Relaxed point defects in Al2ZnCuLiS3Se2 (C2221)

Each is one defect in a periodic cell, named by the atoms that it adds and removes. Nearby atoms may have rearranged, and its site needn't be the most stable one. Unless it was free, the lattice is the bulk crystal's, which may come from another functional.

P in place of one S atom (Al16Cu8Li8PS23Se16Zn8, charge +1), relaxed in r2SCAN:
80
Lattice="0 0 10.8497 0 -10.796 5.4249 13.9015 -2.699 0" pbc="T T T"
Se 5.507 -1.36 1.317
S 0.07 -1.229 1.344
Se 8.391 -4.073 1.383
Li 4.064 -5.439 2.712
Cu 9.968 -5.385 2.704
Zn 1.463 -2.686 2.713
Al 6.945 -2.695 2.699
Al 12.548 -2.685 2.707
S 11.274 -9.45 3.973
Se 8.426 -6.712 4.047
S 11.361 -4.073 3.973
S 0.085 -4.188 4.084
Se 5.503 -4.029 4.09
S 2.649 -1.264 4.068
S 2.392 -7.299 4.646
Li 9.938 -2.715 5.333
Al 7.008 -10.824 5.425
Zn 12.395 -10.802 5.434
Li 9.948 -8.087 5.425
Al 7.003 -5.361 5.409
Zn 12.519 -5.439 5.408
Cu 3.93 -2.666 5.37
Cu 4.418 -8.237 5.575
Al 1.282 -5.461 5.599
P 2.452 -8.942 6.289
S 2.612 -4.059 6.673
S 0.015 -1.301 6.739
Se 8.42 -9.466 6.794
Se 5.611 -6.685 6.842
Se 8.424 -4.034 6.779
Se 5.502 -1.39 6.752
S 11.274 -12.152 6.89
S 13.722 -9.336 6.872
S 11.27 -6.707 6.855
Li 4.052 -10.649 8.025
Al 12.422 -2.768 8.045
Zn 1.355 -7.981 8.124
Cu 9.907 -5.382 8.128
Zn 1.401 -2.723 8.118
Al 6.975 -2.687 8.131
Cu 9.945 -10.78 8.17
Al 7.033 -8.087 8.172
Al 12.414 -8.028 8.221
Li 3.966 -5.366 8.168
S 11.28 -4.081 9.417
Se 8.369 -12.119 9.46
S 0.033 -9.478 9.472
Se 5.528 -9.388 9.503
S 11.249 -9.43 9.484
Se 8.43 -6.702 9.518
S 0.001 -4.1 9.527
Se 5.518 -3.999 9.514
S 2.607 -6.729 9.583
S 2.588 -1.382 9.556
Al 1.401 -10.779 10.83
Al 6.935 -10.802 10.844
Zn 12.488 -10.794 10.847
Cu 3.956 -8.09 10.841
Li 9.949 -8.051 10.921
Al 1.391 -5.399 10.871
Al 6.947 -5.38 10.851
Zn 12.518 -5.355 10.869
Cu 3.936 -2.711 10.871
Li 9.947 -2.725 10.864
S 2.628 -9.451 12.136
S 11.257 -12.162 12.21
Se 8.419 -9.493 12.193
Se 5.534 -6.799 12.186
S 0.034 -6.702 12.249
S 2.634 -4.092 12.181
S 11.36 -6.722 12.307
Cu 9.957 -10.818 13.534
Zn 1.287 -8.264 13.542
Al 7.034 -8.092 13.53
Li 3.965 -10.841 13.56
Al 12.533 -8.109 13.582
S 13.725 -12.262 14.837
Se 8.44 -12.142 14.899
Se 5.605 -9.49 14.854
Al 1.309 -10.756 16.114

P in place of one S atom (Al36Cu18Li18PS53Se36Zn18, charge -1), relaxed in r2SCAN:
180
Lattice="13.9015 8.097 0 13.9015 -8.097 0 0 0 -16.2746" pbc="T T T"
Al 20.83 -2.704 -16.269
Zn 12.483 -0.038 -16.27
Li 9.935 2.694 -16.271
Al 15.286 2.692 -16.268
Al 20.855 2.704 -16.27
Zn 12.491 5.407 -16.266
Cu 17.865 5.397 -16.271
Zn 12.52 -5.322 -16.198
Al 15.286 -2.734 -16.243
S 16.538 -1.32 -15.016
S 2.632 1.321 -14.979
S 16.505 4.05 -14.993
Se 8.409 -4.079 -14.9
Se 19.395 -4.078 -14.932
P 13.901 -4.011 -14.916
Se 5.517 -1.383 -14.926
Se 22.288 -1.383 -14.905
Se 8.381 1.329 -14.899
Se 19.423 1.33 -14.932
S 25.171 1.321 -14.852
S 13.902 1.408 -14.916
S 13.902 6.821 -14.916
S 11.267 -1.32 -14.816
S 11.299 4.05 -14.84
Cu 9.968 -5.404 -13.55
Zn 15.284 -5.321 -13.633
Al 6.975 -2.703 -13.563
Al 12.519 -2.734 -13.588
Li 17.838 -2.704 -13.558
Zn 15.323 -0.037 -13.564
Al 20.864 -0.002 -13.558
Al 26.408 0.016 -13.558
Al 6.949 2.705 -13.562
Al 12.518 2.692 -13.564
Li 17.868 2.694 -13.561
Cu 9.94 5.395 -13.561
Zn 15.314 5.409 -13.567
Li 3.971 -0.016 -13.549
Cu 9.929 0.024 -13.543
S 25.196 -1.359 -12.281
S 11.299 1.358 -12.267
S 13.908 -6.818 -12.204
S 11.256 -4.029 -12.243
S 13.895 -1.408 -12.188
Se 8.39 -1.316 -12.21
Se 19.406 -1.328 -12.196
Se 5.506 1.377 -12.183
Se 22.293 1.376 -12.218
S 13.904 3.981 -12.207
Se 8.387 4.076 -12.218
Se 19.413 4.076 -12.192
S 16.524 -4.069 -12.093
S 2.602 -1.362 -12.117
S 16.503 1.343 -12.13
Zn 12.479 -5.395 -10.879
Al 15.293 -2.698 -10.862
Al 20.838 -2.698 -10.85
Al 1.373 0.006 -10.858
Zn 12.497 -0.011 -10.854
Cu 17.86 -0.003 -10.851
Li 23.844 0.004 -10.852
Al 15.29 2.696 -10.853
Al 20.841 2.696 -10.852
Zn 12.486 5.4 -10.853
Cu 17.87 -5.407 -10.817
Li 9.924 -2.682 -10.823
Al 6.936 0.001 -10.845
Li 9.931 2.705 -10.845
Cu 17.865 5.392 -10.844
S 16.51 -1.345 -9.565
S 2.602 1.338 -9.559
S 16.506 4.048 -9.568
Se 8.386 -4.079 -9.472
Se 19.422 -4.074 -9.491
S 13.9 -3.984 -9.494
Se 5.505 -1.378 -9.5
Se 22.297 -1.376 -9.483
Se 8.398 1.32 -9.474
Se 19.411 1.321 -9.506
S 13.903 1.42 -9.489
S 13.9 6.808 -9.487
S 11.298 -1.336 -9.399
S 25.205 1.354 -9.413
S 11.299 4.054 -9.414
Cu 9.945 -5.4 -8.136
Zn 15.316 -5.394 -8.144
Al 6.958 -2.699 -8.133
Al 12.52 -2.703 -8.141
Li 17.864 -2.701 -8.136
Li 3.967 -0.002 -8.128
Cu 9.939 0.003 -8.12
Zn 15.319 -0.003 -8.139
Al 20.866 -0.001 -8.14
Al 26.417 0 -8.137
Al 6.971 2.697 -8.13
Al 12.516 2.699 -8.137
Li 17.868 2.696 -8.14
Cu 9.941 5.4 -8.141
Zn 15.319 5.401 -8.138
S 11.3 -4.053 -6.858
S 25.198 -1.356 -6.859
S 11.3 1.351 -6.851
S 13.902 -6.814 -6.78
S 13.903 -1.416 -6.78
Se 8.39 -1.325 -6.786
Se 19.415 -1.326 -6.772
Se 5.513 1.376 -6.763
Se 22.292 1.378 -6.794
S 13.902 3.985 -6.78
Se 8.403 4.076 -6.789
Se 19.401 4.076 -6.768
S 16.505 -4.054 -6.7
S 2.607 -1.357 -6.698
S 16.504 1.352 -6.706
Zn 12.49 -5.394 -5.415
Cu 17.86 -5.401 -5.42
Li 9.94 -2.702 -5.422
Al 15.284 -2.704 -5.417
Al 20.845 -2.7 -5.424
Al 1.386 0 -5.422
Al 6.938 -0.002 -5.418
Zn 12.486 -0.004 -5.419
Cu 17.866 0.004 -5.438
Li 23.837 -0.002 -5.429
Li 9.936 2.695 -5.417
Al 15.287 2.7 -5.422
Al 20.833 2.698 -5.427
Zn 12.487 5.4 -5.42
Cu 17.864 5.4 -5.416
S 16.506 -1.336 -4.159
Se 8.383 -4.074 -4.065
Se 19.418 -4.079 -4.085
S 13.905 -3.984 -4.061
Se 5.507 -1.375 -4.073
Se 22.299 -1.377 -4.057
Se 8.393 1.319 -4.051
Se 19.407 1.321 -4.083
S 2.599 1.352 -4.145
S 13.902 1.42 -4.069
S 16.505 4.053 -4.145
S 13.904 6.81 -4.069
S 11.294 -1.344 -3.994
S 25.203 1.339 -4
S 11.299 4.048 -3.991
Cu 9.937 -5.406 -2.741
Zn 15.326 -5.396 -2.678
Al 6.966 -2.697 -2.707
Al 12.509 -2.697 -2.696
Li 17.879 -2.682 -2.735
Li 3.96 0.004 -2.705
Cu 9.944 -0.002 -2.705
Zn 15.308 -0.012 -2.704
Al 20.868 0.002 -2.712
Al 26.429 0.006 -2.7
Al 6.963 2.697 -2.706
Al 12.514 2.696 -2.705
Li 17.873 2.706 -2.712
Cu 9.94 5.392 -2.714
Zn 15.319 5.401 -2.706
S 11.281 -4.068 -1.463
S 13.897 -6.819 -1.355
S 13.91 -1.41 -1.37
S 25.202 -1.362 -1.44
Se 8.398 -1.327 -1.362
S 11.302 1.343 -1.427
Se 22.3 1.378 -1.375
S 13.901 3.981 -1.353
Se 8.391 4.077 -1.366
S 16.548 -4.029 -1.313
S 2.607 -1.359 -1.276
Se 19.415 -1.318 -1.349
Se 5.511 1.376 -1.34
S 16.506 1.358 -1.291
Se 19.417 4.076 -1.339
Cu 17.836 -5.405 -0.006
Li 9.966 -2.703 0.001
Al 1.396 0.017 0.001
Al 6.94 -0.002 0.001
Cu 17.876 0.023 -0.016
Li 23.832 -0.015 -0.009
